Relaxed structures from a DFT study of the intrinsic stacking fault on (111) in a random zinc-blende GaAs0.5P0.5 alloy

They can include metastable forms and reference structures, such as a clean host or a free molecule. Learned potentials proposed many of the starting structures, and made any amorphous part.

The alloy (36 As, 72 Ga and 36 P atoms), relaxed in r2SCAN:
144
Lattice="11.7916 -6.8079 0 0 13.6157 0 0 -2.2693 19.2879" pbc="T T T"
Ga 7.876 -2.333 0.347
Ga 3.928 4.586 0.345
Ga 5.916 7.931 0.343
Ga 9.805 -5.674 0.395
Ga 3.983 -2.326 0.445
Ga 11.713 -2.285 0.441
Ga 1.898 1.095 0.428
Ga 5.907 1.146 0.387
Ga 7.926 4.582 0.366
Ga 11.739 4.568 0.361
Ga 2.012 7.919 0.446
Ga 9.841 1.216 0.46
P 9.835 -5.661 2.789
P 3.918 -2.298 2.816
As 7.885 -2.277 2.789
P 11.771 -2.267 2.807
P 1.928 1.122 2.79
As 5.908 1.128 2.818
P 9.858 1.146 2.834
As 3.894 4.539 2.774
As 7.898 4.547 2.811
P 1.958 7.952 2.823
As 5.889 7.969 2.793
As 0.001 11.35 2.8
Ga 7.912 -4.559 3.635
Ga 11.781 -4.536 3.553
Ga 5.853 -1.187 3.585
Ga 2.004 -1.117 3.569
Ga 9.865 -1.102 3.605
Ga 3.866 2.234 3.564
Ga 1.908 5.704 3.56
Ga 5.881 5.673 3.59
Ga 0.008 9.047 3.632
Ga 7.929 2.249 3.659
Ga 9.853 5.741 3.653
Ga 3.879 9.089 3.657
As 11.756 -4.551 5.999
P 7.868 -4.539 6.004
As 1.957 -1.174 6.018
As 5.912 -1.16 6.021
P 9.822 -1.11 5.978
As 3.927 2.257 6.002
P 7.914 2.273 6.026
P 11.782 2.269 6.012
As 1.938 5.71 6
As 5.912 5.696 6.017
P 9.835 5.661 6.022
P 3.926 9.075 6.043
Ga 11.749 -6.852 6.847
Ga 5.907 -3.466 6.826
Ga 9.772 -3.349 6.767
Ga 7.913 0.025 6.778
Ga 11.724 0.035 6.793
Ga 1.946 3.421 6.82
Ga 5.954 3.381 6.775
Ga 9.848 3.408 6.816
Ga 7.932 6.837 6.772
Ga 1.953 10.137 6.843
Ga 3.928 -0.021 6.867
Ga 3.921 6.853 6.855
P 5.883 -3.411 9.201
As 9.812 -3.401 9.213
P 0.011 -0.05 9.216
P 3.913 -0.033 9.22
As 7.862 0.001 9.227
As 11.789 0.038 9.236
As 5.897 3.403 9.21
P 9.863 3.411 9.209
P 3.919 6.843 9.229
As 7.877 6.808 9.202
P 1.957 10.207 9.221
As 1.963 3.403 9.253
Ga 3.921 -2.29 9.94
Ga 9.892 -5.706 10.009
Ga 1.957 1.06 9.986
Ga 5.833 1.104 10.012
Ga 7.923 4.503 10.004
Ga 5.862 7.969 9.977
Ga 0.006 11.33 10.035
Ga 7.81 -2.301 10.073
Ga 11.772 -2.246 10.093
Ga 9.822 1.203 10.089
Ga 3.942 4.608 10.056
Ga 2.003 7.982 10.051
As 3.923 -2.297 12.395
As 1.937 1.132 12.435
P 11.779 4.503 12.439
P 3.913 4.567 12.441
P 1.939 7.929 12.437
As 5.881 7.947 12.421
As 9.856 -5.658 12.457
P 7.891 -2.251 12.461
P 11.779 -2.227 12.469
As 5.908 1.143 12.46
P 9.85 1.145 12.472
As 7.882 4.512 12.459
Ga 5.948 -3.373 13.237
Ga 3.922 -0.016 13.241
Ga 11.787 0.014 13.248
Ga 1.95 3.465 13.204
Ga 3.875 6.803 13.223
Ga 1.918 10.17 13.21
Ga 11.787 -6.889 13.302
Ga 9.847 -3.349 13.28
Ga 7.926 -0.005 13.262
Ga 5.841 3.449 13.294
Ga 9.872 3.366 13.309
Ga 7.866 6.81 13.255
P 7.911 0.022 15.646
P 11.757 0.007 15.645
P 11.757 -6.835 15.683
As 5.935 -3.385 15.681
P 9.846 -3.388 15.669
As 3.931 0.003 15.677
As 1.953 3.409 15.659
P 5.911 3.41 15.682
P 9.826 3.386 15.7
As 3.923 6.788 15.673
As 7.883 6.8 15.704
As 1.911 10.206 15.665
Ga 7.937 -2.213 16.445
Ga 11.752 -2.222 16.447
Ga 5.962 1.155 16.409
Ga 9.875 -5.634 16.494
Ga 3.919 -2.288 16.484
Ga 1.893 1.098 16.452
Ga 9.839 1.138 16.472
Ga 3.969 4.497 16.522
Ga 7.874 4.483 16.491
Ga 11.72 4.561 16.521
Ga 1.902 7.897 16.462
Ga 5.896 7.947 16.531
As 5.931 1.167 18.845
P 9.827 -5.701 18.875
As 3.915 -2.299 18.918
As 7.902 -2.268 18.881
As 11.787 -2.256 18.901
As 1.92 1.127 18.888
P 9.83 1.153 18.857
P 7.876 4.544 18.869
P 11.743 4.546 18.894
P 3.951 4.556 18.888
As 1.959 7.935 18.896
P 5.909 7.916 18.892

The alloy (36 As, 72 Ga and 36 P atoms), relaxed in r2SCAN:
144
Lattice="11.7916 -6.8079 0 0 13.6157 0 1.9653 1.1346 19.2881" pbc="T T T"
Ga 3.928 4.586 0.345
Ga 5.915 7.931 0.344
Ga 7.879 -2.331 0.354
Ga 11.711 -2.287 0.446
Ga 1.898 1.091 0.423
Ga 5.911 1.144 0.39
Ga 7.923 4.585 0.365
Ga 11.741 4.573 0.352
Ga 2.012 7.916 0.443
Ga 9.805 7.943 0.396
Ga 3.983 11.293 0.44
Ga 9.838 1.213 0.465
As 7.884 -2.278 2.795
P 11.77 -2.27 2.811
P 1.927 1.117 2.786
As 5.909 1.124 2.821
P 9.854 1.141 2.838
As 3.892 4.535 2.774
As 7.896 4.545 2.811
As 11.79 4.541 2.793
P 1.956 7.948 2.82
As 5.887 7.965 2.793
P 9.833 7.952 2.789
P 3.915 11.316 2.812
Ga 11.781 -4.54 3.551
Ga 5.85 -1.19 3.587
Ga 9.866 -1.105 3.611
Ga 3.865 2.231 3.562
Ga 11.799 2.239 3.628
Ga 1.908 5.702 3.561
Ga 5.879 5.671 3.592
Ga 7.911 9.055 3.636
Ga 2.002 12.496 3.565
Ga 7.927 2.249 3.663
Ga 9.853 5.74 3.652
Ga 3.877 9.087 3.653
As 11.758 -4.551 5.997
As 5.912 -1.157 6.023
P 9.827 -1.108 5.982
As 3.931 2.258 6.001
P 7.915 2.279 6.029
P 11.784 2.272 6.01
As 1.942 5.713 6.001
As 5.913 5.7 6.019
P 9.839 5.664 6.022
P 3.926 9.076 6.038
P 7.87 9.081 6.005
As 1.955 12.443 6.014
Ga 9.776 -3.35 6.77
Ga 7.916 0.028 6.773
Ga 11.729 0.038 6.793
Ga 1.948 3.421 6.814
Ga 5.954 3.386 6.78
Ga 9.852 3.412 6.819
Ga 7.934 6.841 6.768
Ga 1.955 10.139 6.841
Ga 5.904 10.15 6.825
Ga 3.923 -0.022 6.865
Ga 11.751 6.766 6.851
Ga 3.923 6.857 6.859
As 9.817 -3.407 9.218
P 3.902 -0.038 9.217
As 7.864 0 9.218
As 11.796 0.038 9.237
As 1.96 3.399 9.245
As 5.894 3.408 9.216
P 9.87 3.414 9.213
P 3.918 6.845 9.237
As 7.877 6.81 9.195
P 11.804 6.758 9.222
P 1.959 10.207 9.219
P 5.873 10.199 9.201
Ga 7.804 -2.307 10.05
Ga 1.954 1.066 9.995
Ga 5.826 1.097 9.988
Ga 7.928 4.511 10.001
Ga 11.809 4.523 10.043
Ga 9.889 7.901 10.017
Ga 5.867 7.964 9.986
Ga 3.917 11.324 9.953
Ga 11.779 -2.247 10.094
Ga 9.828 1.201 10.082
Ga 3.926 4.609 10.059
Ga 2.004 7.989 10.06
P 7.883 -2.258 12.429
As 1.936 1.142 12.448
As 5.897 1.129 12.426
P 11.799 4.508 12.448
P 3.886 4.569 12.444
P 1.941 7.941 12.448
As 5.889 7.942 12.434
As 3.918 11.319 12.416
P 11.788 -2.228 12.471
P 9.859 1.14 12.464
As 7.888 4.527 12.454
As 9.856 7.948 12.468
Ga 9.841 -3.342 13.234
Ga 7.918 -0.013 13.205
Ga 5.834 3.439 13.213
Ga 3.874 6.808 13.227
Ga 5.954 10.244 13.237
Ga 3.916 -0.008 13.252
Ga 11.799 0.01 13.252
Ga 9.884 3.369 13.28
Ga 1.936 3.46 13.266
Ga 11.796 6.731 13.321
Ga 7.87 6.816 13.31
Ga 1.923 10.17 13.269
As 9.85 -3.405 15.692
As 3.879 -0.005 15.692
As 7.901 0.01 15.66
P 11.81 0.011 15.65
P 1.927 3.404 15.659
As 5.885 3.421 15.658
P 9.875 3.421 15.658
As 3.911 6.811 15.675
P 7.888 6.806 15.692
P 11.784 6.776 15.708
P 1.923 10.208 15.659
As 5.907 10.199 15.681
Ga 9.902 1.181 16.435
Ga 7.923 4.553 16.413
Ga 7.872 -2.259 16.545
Ga 11.838 -2.224 16.496
Ga 5.893 1.125 16.473
Ga 1.886 1.171 16.498
Ga 3.853 4.505 16.465
Ga 11.8 4.534 16.489
Ga 5.941 7.9 16.511
Ga 9.842 7.891 16.492
Ga 1.916 7.981 16.456
Ga 3.87 11.294 16.458
As 7.895 4.568 18.848
P 13.705 -5.658 18.879
P 7.88 -2.293 18.901
P 11.791 -2.296 18.876
As 5.887 1.111 18.91
As 9.868 1.133 18.875
As 3.885 4.53 18.896
P 11.794 4.555 18.868
As 1.957 7.953 18.907
P 5.917 7.96 18.882
P 9.842 7.954 18.87
As 3.925 11.336 18.893

The alloy (36 As, 72 Ga and 36 P atoms), relaxed in r2SCAN:
144
Lattice="11.7916 -6.8079 0 0 13.6157 0 -1.9653 1.1346 19.2881" pbc="T T T"
Ga 7.875 -2.331 0.345
Ga 5.913 7.93 0.347
Ga 11.716 -2.287 0.448
Ga 1.896 1.096 0.427
Ga 5.91 1.144 0.386
Ga 3.924 4.588 0.351
Ga 7.926 4.582 0.363
Ga 11.738 4.573 0.35
Ga 9.805 7.94 0.395
Ga 3.985 11.295 0.443
Ga 9.84 1.215 0.455
Ga 2.013 7.916 0.451
P 9.838 -5.664 2.789
As 7.887 -2.279 2.787
P 1.929 1.119 2.789
As 5.911 1.122 2.818
P 9.858 1.143 2.83
P -0.016 4.538 2.813
As 3.894 4.537 2.778
As 7.901 4.544 2.809
P 1.96 7.948 2.827
As 5.89 7.964 2.795
As 0.001 11.349 2.793
P 3.92 11.316 2.815
Ga 7.913 -4.561 3.631
Ga 5.855 -1.191 3.586
Ga 2.004 -1.118 3.566
Ga 9.867 -1.103 3.605
Ga 3.868 2.231 3.562
Ga -0.008 2.27 3.557
Ga 1.91 5.703 3.568
Ga 5.883 5.669 3.59
Ga 0.008 9.047 3.627
Ga 7.929 2.247 3.659
Ga 9.855 5.74 3.653
Ga 3.88 9.088 3.656
P 7.866 -4.536 6
As 5.911 -1.162 6.021
P 9.823 -1.106 5.978
As -0.036 2.26 6.003
As 3.927 2.259 6.001
P 7.91 2.276 6.025
As 1.938 5.715 6.007
As 5.911 5.697 6.017
P 9.833 5.665 6.022
P -0.012 9.081 6.009
P 3.926 9.077 6.042
As 1.954 12.445 6.016
Ga 9.769 -3.347 6.764
Ga 7.911 0.026 6.773
Ga 1.949 3.425 6.821
Ga 5.951 3.383 6.781
Ga 9.846 3.411 6.814
Ga -0.068 6.848 6.796
Ga 7.928 6.841 6.77
Ga 1.953 10.139 6.839
Ga 5.907 10.147 6.831
Ga 3.928 -0.021 6.861
Ga 3.926 6.856 6.857
Ga -0.046 13.575 6.852
As 9.807 -3.404 9.21
P 3.917 -0.035 9.213
As 7.86 -0.003 9.22
As 5.896 3.406 9.219
P 9.861 3.411 9.205
As 0 6.847 9.24
P 3.928 6.843 9.232
As 7.87 6.811 9.199
P 1.962 10.205 9.215
P 5.883 10.197 9.209
P 0.008 13.566 9.221
As 1.969 3.405 9.253
Ga 3.924 11.326 9.939
Ga 1.963 1.06 9.975
Ga 5.835 1.102 10.009
Ga 7.925 4.512 10.003
Ga 9.88 7.909 10.009
Ga 2.015 7.98 10.047
Ga 5.863 7.965 10.005
Ga 0.011 11.322 10.027
Ga 7.807 -2.301 10.073
Ga 9.816 1.202 10.082
Ga -0.023 4.554 10.083
Ga 3.942 4.617 10.072
As 1.95 1.132 12.418
P 1.959 7.926 12.431
P -0.004 11.299 12.427
As 3.929 11.32 12.396
As 9.836 -5.658 12.458
P 7.882 -2.252 12.461
As 5.911 1.137 12.457
P 9.841 1.14 12.462
As 7.883 4.528 12.457
P -0.021 4.57 12.456
P 3.911 4.582 12.462
As 5.882 7.943 12.46
Ga 3.925 -0.017 13.248
Ga 1.943 3.46 13.195
Ga 0.004 6.822 13.188
Ga 1.933 10.163 13.206
Ga -0.003 13.538 13.24
Ga 5.947 -3.368 13.259
Ga 9.832 -3.348 13.279
Ga 7.922 -0.013 13.273
Ga 5.848 3.446 13.275
Ga 9.869 3.365 13.288
Ga 3.875 6.813 13.295
Ga 7.865 6.809 13.321
As 1.963 3.418 15.646
As -0.008 6.813 15.649
As 5.927 -3.404 15.708
P 9.793 -3.401 15.668
As 3.959 0.006 15.687
P 7.888 0.008 15.665
P 5.922 3.435 15.654
P 9.798 3.402 15.671
P 3.946 6.808 15.683
P 7.85 6.797 15.707
As 1.962 10.185 15.662
As -0.05 13.597 15.685
Ga 5.969 1.187 16.424
Ga 3.982 4.561 16.426
Ga 7.914 -2.224 16.512
Ga 1.953 1.125 16.478
Ga 9.791 1.171 16.454
Ga -0.067 4.51 16.452
Ga 7.866 4.543 16.465
Ga 2.005 7.899 16.517
Ga 5.903 7.892 16.495
Ga 9.753 7.979 16.497
Ga -0.053 11.29 16.478
Ga 3.93 11.343 16.535
P 7.862 -2.297 18.886
As 1.949 1.113 18.914
As 5.937 1.136 18.866
As 9.823 1.144 18.907
As -0.044 4.532 18.888
As 3.959 4.572 18.857
P 7.863 4.557 18.851
P 1.984 7.96 18.886
P 5.907 7.951 18.872
P 9.777 7.957 18.878
As -0.003 11.336 18.906
P 3.943 11.317 18.895

The alloy (36 As, 72 Ga and 36 P atoms), relaxed in r2SCAN:
144
Lattice="11.7916 -6.8079 0 0 13.6157 0 1.9653 1.1346 19.2886" pbc="T T T"
Ga 5.918 7.932 0.33
Ga 7.874 -2.334 0.371
Ga 11.704 -2.292 0.433
Ga 1.909 1.1 0.417
Ga 5.91 1.148 0.394
Ga 3.93 4.595 0.37
Ga 7.915 4.579 0.366
Ga 11.74 4.568 0.357
Ga 2.011 7.92 0.448
Ga 9.807 7.935 0.413
Ga 4 11.302 0.44
Ga 9.822 1.204 0.468
As 7.884 -2.279 2.807
P 11.769 -2.273 2.802
P 1.935 1.123 2.783
As 5.911 1.127 2.825
P 9.85 1.138 2.84
As 3.898 4.542 2.793
As 7.893 4.546 2.813
As 11.792 4.54 2.799
P 9.837 7.95 2.802
P 1.955 7.951 2.824
As 5.889 7.967 2.784
P 3.925 11.322 2.812
Ga 11.787 -4.539 3.554
Ga 5.853 -1.186 3.597
Ga 9.868 -1.107 3.613
Ga 3.868 2.234 3.569
Ga 11.795 2.236 3.631
Ga 1.903 5.704 3.56
Ga 5.884 5.678 3.601
Ga 3.88 9.091 3.649
Ga 7.91 9.051 3.64
Ga 2.006 12.5 3.561
Ga 7.927 2.25 3.666
Ga 9.852 5.735 3.658
As 11.759 -4.551 6
As 5.909 -1.159 6.031
P 9.824 -1.112 5.984
As 3.927 2.259 6.008
P 7.911 2.275 6.032
P 11.777 2.267 6.014
As 1.933 5.713 6.001
As 5.912 5.701 6.026
P 9.833 5.659 6.028
P 3.924 9.077 6.036
P 7.865 9.075 6.009
As 1.956 12.445 6.011
Ga 9.772 -3.353 6.768
Ga 7.915 0.025 6.778
Ga 11.722 0.034 6.804
Ga 1.947 3.425 6.822
Ga 5.954 3.385 6.782
Ga 9.847 3.407 6.825
Ga 7.933 6.838 6.784
Ga 11.749 6.765 6.847
Ga 1.952 10.14 6.833
Ga 5.903 10.148 6.829
Ga 3.923 -0.02 6.872
Ga 3.919 6.857 6.854
As 9.814 -3.407 9.214
P 3.911 -0.03 9.225
As 7.866 -0.005 9.223
As 11.79 0.033 9.249
As 5.902 3.409 9.218
P 9.866 3.406 9.219
P 3.917 6.848 9.23
As 7.881 6.81 9.214
P 11.808 6.76 9.217
P 1.958 10.21 9.21
P 5.877 10.2 9.206
As 1.969 3.412 9.255
Ga 3.916 11.328 9.941
Ga 1.957 1.075 9.983
Ga 5.839 1.103 9.995
Ga 7.929 4.506 10.012
Ga 11.804 4.522 10.026
Ga 9.9 7.907 10.013
Ga 2.002 7.992 10.043
Ga 5.86 7.964 9.983
Ga 7.807 -2.309 10.057
Ga 11.771 -2.259 10.094
Ga 9.821 1.194 10.092
Ga 3.946 4.618 10.057
P 7.883 -2.262 12.428
As 1.942 1.145 12.421
As 5.912 1.131 12.425
P 11.791 4.507 12.416
P 3.913 4.575 12.429
P 1.932 7.94 12.413
As 5.879 7.939 12.418
As 3.914 11.326 12.387
P 11.777 -2.244 12.46
P 9.85 1.128 12.465
As 7.886 4.527 12.456
As 9.855 7.951 12.451
Ga 5.931 -1.177 13.209
Ga 9.83 -1.13 13.246
Ga 3.927 2.324 13.201
Ga 11.794 2.267 13.232
Ga 1.943 5.692 13.179
Ga 3.862 9.037 13.212
Ga 7.858 9.123 13.228
Ga 1.915 12.456 13.224
Ga 11.796 -4.462 13.298
Ga 7.922 2.232 13.273
Ga 5.858 5.652 13.275
Ga 9.894 5.65 13.287
As 5.932 -1.133 15.65
As 3.931 2.293 15.65
P 7.896 2.274 15.647
P 11.76 2.278 15.627
As 1.933 5.682 15.637
P 11.781 -4.525 15.685
P 9.834 -1.131 15.651
P 5.914 5.667 15.658
P 9.847 5.658 15.668
As 3.911 9.054 15.656
As 7.888 9.065 15.682
As 1.922 12.484 15.677
Ga 9.838 1.131 16.405
Ga 5.953 1.171 16.44
Ga 7.879 4.538 16.387
Ga 11.743 -2.293 16.492
Ga 7.921 -2.246 16.509
Ga 1.918 1.181 16.51
Ga 11.734 4.488 16.495
Ga 3.961 4.586 16.452
Ga 5.896 7.891 16.499
Ga 9.888 7.899 16.48
Ga 1.883 7.976 16.464
Ga 3.937 11.35 16.47
As 7.881 4.571 18.841
P 13.713 -5.661 18.896
P 7.889 -2.291 18.886
P 11.772 -2.311 18.884
As 5.894 1.118 18.894
As 9.855 1.121 18.864
As 3.898 4.547 18.896
P 11.784 4.545 18.879
P 9.851 7.948 18.87
As 1.948 7.955 18.918
P 5.909 7.96 18.883
As 3.94 11.348 18.91

The alloy (36 As, 72 Ga and 36 P atoms), relaxed in r2SCAN:
144
Lattice="11.7916 -6.8079 0 0 13.6157 0 -1.9653 1.1346 19.2882" pbc="T T T"
Ga 5.904 7.934 0.342
Ga 7.877 -2.333 0.36
Ga 1.904 1.094 0.431
Ga 5.903 1.152 0.392
Ga 9.843 1.212 0.447
Ga 3.911 4.601 0.353
Ga 7.927 4.584 0.375
Ga 11.747 4.562 0.362
Ga 9.82 7.929 0.395
Ga 3.982 11.297 0.436
Ga 11.719 -2.289 0.451
Ga 2 7.921 0.466
P 9.842 -5.67 2.791
As 7.884 -2.28 2.799
P 1.932 1.124 2.792
As 5.906 1.125 2.823
P 9.86 1.14 2.826
P -0.017 4.538 2.814
As 3.888 4.543 2.781
As 7.9 4.545 2.818
P 1.951 7.953 2.837
As 5.885 7.966 2.791
As 0.002 11.346 2.803
P 3.917 11.321 2.809
Ga 7.915 -4.566 3.631
Ga 5.851 -1.189 3.59
Ga 2.005 -1.115 3.567
Ga 9.868 -1.104 3.607
Ga 3.867 2.237 3.569
Ga -0.007 2.27 3.558
Ga 1.906 5.706 3.572
Ga 5.88 5.672 3.593
Ga 0.002 9.046 3.64
Ga 7.931 2.245 3.657
Ga 9.856 5.737 3.661
Ga 3.877 9.092 3.654
P 7.871 -4.542 6.002
As 5.912 -1.161 6.025
P 9.827 -1.111 5.98
As -0.031 2.257 6.004
As 3.93 2.26 6.008
P 7.916 2.273 6.024
As 1.938 5.714 6.01
As 5.914 5.698 6.02
P 9.837 5.661 6.03
P -0.012 9.075 6.02
P 3.926 9.078 6.039
As 1.96 12.445 6.016
Ga 9.774 -3.351 6.768
Ga 7.916 0.024 6.773
Ga 1.95 3.425 6.826
Ga 5.957 3.383 6.78
Ga 9.847 3.407 6.823
Ga -0.068 6.842 6.807
Ga 7.932 6.838 6.779
Ga 1.953 10.141 6.84
Ga 5.907 10.146 6.824
Ga 3.928 -0.02 6.872
Ga 3.924 6.857 6.855
Ga -0.04 13.572 6.852
As 9.809 -3.406 9.215
P 3.91 -0.031 9.226
As 7.864 -0.005 9.218
As 5.898 3.406 9.217
P 9.861 3.407 9.216
P 3.915 6.849 9.23
As 7.872 6.81 9.21
P 1.954 10.212 9.216
P 5.876 10.198 9.201
P 0.014 13.566 9.22
As 1.966 3.412 9.258
As -0.005 6.842 9.252
Ga 3.919 11.325 9.938
Ga 9.893 -5.711 10.007
Ga 1.956 1.075 9.981
Ga 5.841 1.1 9.998
Ga 7.925 4.506 10.006
Ga 2.001 7.994 10.044
Ga 5.855 7.965 9.988
Ga 0.006 11.329 10.033
Ga 7.801 -2.308 10.055
Ga 9.816 1.196 10.089
Ga -0.023 4.55 10.097
Ga 3.945 4.62 10.057
As 9.85 -5.67 12.444
P 7.876 -2.261 12.426
As 1.945 1.144 12.416
As 5.919 1.128 12.43
As 7.886 4.526 12.449
P 3.919 4.581 12.429
P 1.937 7.944 12.415
As 5.875 7.94 12.427
P -0.006 11.311 12.424
As 3.923 11.319 12.384
P 9.847 1.131 12.461
P -0.015 4.568 12.462
Ga 7.859 -4.491 13.224
Ga 5.928 -1.179 13.228
Ga 9.819 -1.125 13.235
Ga 3.934 2.328 13.189
Ga 1.948 5.699 13.18
Ga 3.86 9.04 13.234
Ga 0.003 9.064 13.234
Ga 1.924 12.448 13.205
Ga 7.926 2.239 13.28
Ga -0.002 2.34 13.281
Ga 9.884 5.649 13.295
Ga 5.87 5.651 13.278
P 9.816 -1.123 15.634
As 3.94 2.297 15.633
As 1.939 5.692 15.637
P -0.033 9.07 15.629
As 1.933 12.472 15.65
As 7.889 -4.549 15.675
As 5.927 -1.138 15.677
P -0.023 2.275 15.662
P 7.903 2.285 15.657
P 5.934 5.665 15.663
P 9.831 5.656 15.68
As 3.91 9.059 15.687
Ga 9.831 1.128 16.422
Ga 1.92 1.172 16.444
Ga 5.964 1.181 16.435
Ga -0.064 4.517 16.425
Ga 3.975 4.592 16.435
Ga -0.054 11.293 16.442
Ga 3.927 -2.259 16.524
Ga 7.927 -2.255 16.521
Ga 7.878 4.531 16.459
Ga 5.908 7.888 16.503
Ga 9.878 7.899 16.487
Ga 1.878 7.98 16.507
P 7.865 -2.305 18.902
As 1.951 1.117 18.896
As 5.93 1.135 18.883
As 9.829 1.135 18.892
As -0.046 4.531 18.878
As 3.953 4.586 18.872
P 7.865 4.559 18.857
P 9.8 7.937 18.881
P 1.958 7.976 18.888
P 5.909 7.953 18.885
As -0.001 11.332 18.891
P 3.946 11.325 18.896

The alloy (36 As, 72 Ga and 36 P atoms), relaxed in r2SCAN:
144
Lattice="11.7916 -6.8079 0 0 13.6157 0 0 -2.2693 19.2882" pbc="T T T"
Ga 7.879 -2.347 0.348
Ga 9.808 -5.688 0.408
Ga 3.988 -2.325 0.439
Ga 11.711 -2.294 0.445
Ga 1.898 1.093 0.42
Ga 5.91 1.15 0.399
Ga 3.923 4.603 0.352
Ga 7.927 4.588 0.359
Ga 11.737 4.562 0.378
Ga 2.005 7.928 0.446
Ga 5.917 7.936 0.354
Ga 9.84 1.212 0.463
P 9.838 -5.669 2.8
P 3.921 -2.3 2.811
As 7.885 -2.286 2.791
P 11.77 -2.273 2.81
P 1.93 1.122 2.785
As 5.909 1.125 2.828
P 9.858 1.141 2.836
As 3.892 4.544 2.779
As 7.9 4.548 2.808
P 1.953 7.953 2.823
As 5.891 7.967 2.8
As 0 11.345 2.813
Ga 7.915 -4.564 3.643
Ga 11.784 -4.539 3.557
Ga 5.855 -1.191 3.589
Ga 2.007 -1.116 3.565
Ga 9.865 -1.106 3.606
Ga 3.865 2.236 3.564
Ga 1.905 5.706 3.562
Ga 5.883 5.672 3.595
Ga 0.005 9.044 3.64
Ga 7.93 2.25 3.659
Ga 9.853 5.737 3.664
Ga 3.877 9.089 3.655
P 7.868 -4.538 6.011
As 11.76 -4.548 6.003
As 1.96 -1.168 6.015
As 5.911 -1.159 6.026
P 9.824 -1.11 5.979
As 3.929 2.264 6.003
P 7.914 2.277 6.025
P 11.779 2.27 6.02
As 1.935 5.717 6.002
As 5.912 5.702 6.022
P 9.835 5.663 6.032
P 3.924 9.08 6.04
Ga 5.905 -3.467 6.83
Ga 9.774 -3.35 6.77
Ga 7.915 0.027 6.774
Ga 11.722 0.035 6.804
Ga 1.949 3.428 6.822
Ga 5.956 3.387 6.778
Ga 9.846 3.409 6.824
Ga 7.932 6.838 6.782
Ga 1.952 10.142 6.838
Ga 11.752 -6.85 6.851
Ga 3.928 -0.016 6.869
Ga 3.92 6.859 6.855
P 5.876 -3.422 9.207
As 9.813 -3.411 9.215
P 0.018 -0.052 9.22
P 3.913 -0.031 9.224
As 7.864 -0.007 9.221
As 11.787 0.031 9.249
As 5.901 3.405 9.214
P 9.861 3.406 9.217
P 3.913 6.847 9.231
As 7.876 6.805 9.212
P 1.954 10.208 9.214
As 1.97 3.409 9.255
Ga 3.916 -2.29 9.935
Ga 9.897 -5.715 10.008
Ga 1.96 1.074 9.985
Ga 5.841 1.103 9.999
Ga 7.925 4.504 10.014
Ga 1.997 7.991 10.048
Ga 5.858 7.959 9.986
Ga 0.007 11.326 10.03
Ga 7.805 -2.311 10.056
Ga 11.771 -2.26 10.092
Ga 9.818 1.196 10.088
Ga 3.948 4.618 10.052
As 9.852 -5.672 12.444
As 3.914 -2.291 12.377
P 7.88 -2.26 12.427
As 1.945 1.146 12.423
As 5.917 1.139 12.432
P 11.783 4.502 12.421
P 3.922 4.58 12.424
P 1.93 7.942 12.421
As 5.878 7.931 12.424
P 11.78 -2.239 12.456
P 9.849 1.137 12.46
As 7.884 4.527 12.461
Ga 7.859 -4.496 13.221
Ga 1.912 -1.168 13.21
Ga 5.925 -1.173 13.203
Ga 9.83 -1.118 13.228
Ga 3.93 2.337 13.201
Ga 11.788 2.264 13.25
Ga 1.955 5.69 13.175
Ga 3.865 9.038 13.209
Ga 11.786 -4.462 13.281
Ga 7.93 2.239 13.29
Ga 5.862 5.645 13.295
Ga 9.887 5.646 13.298
As 5.923 -1.131 15.643
P 9.838 -1.112 15.626
As 1.949 5.677 15.631
As 7.891 -4.56 15.672
P 11.764 -4.525 15.663
As 1.916 -1.145 15.659
As 3.933 2.314 15.651
P 7.909 2.286 15.67
P 11.749 2.275 15.652
P 5.92 5.656 15.686
P 9.836 5.65 15.683
As 3.916 9.054 15.652
Ga 11.739 -2.285 16.44
Ga 1.911 1.176 16.439
Ga 5.957 1.18 16.419
Ga 9.886 -5.727 16.486
Ga 3.928 -2.268 16.473
Ga 7.934 -2.244 16.451
Ga 9.831 1.123 16.461
Ga 7.882 4.539 16.465
Ga 11.728 4.494 16.507
Ga 3.965 4.597 16.513
Ga 5.899 7.888 16.497
Ga 1.888 7.971 16.45
P 9.829 -5.724 18.88
As 3.923 -2.292 18.917
As 7.901 -2.276 18.894
As 11.783 -2.266 18.903
As 1.925 1.135 18.887
P 9.83 1.149 18.858
As 5.923 1.175 18.861
P 11.743 4.53 18.895
P 3.946 4.578 18.892
P 7.876 4.556 18.862
As 1.956 7.947 18.896
P 5.911 7.909 18.878
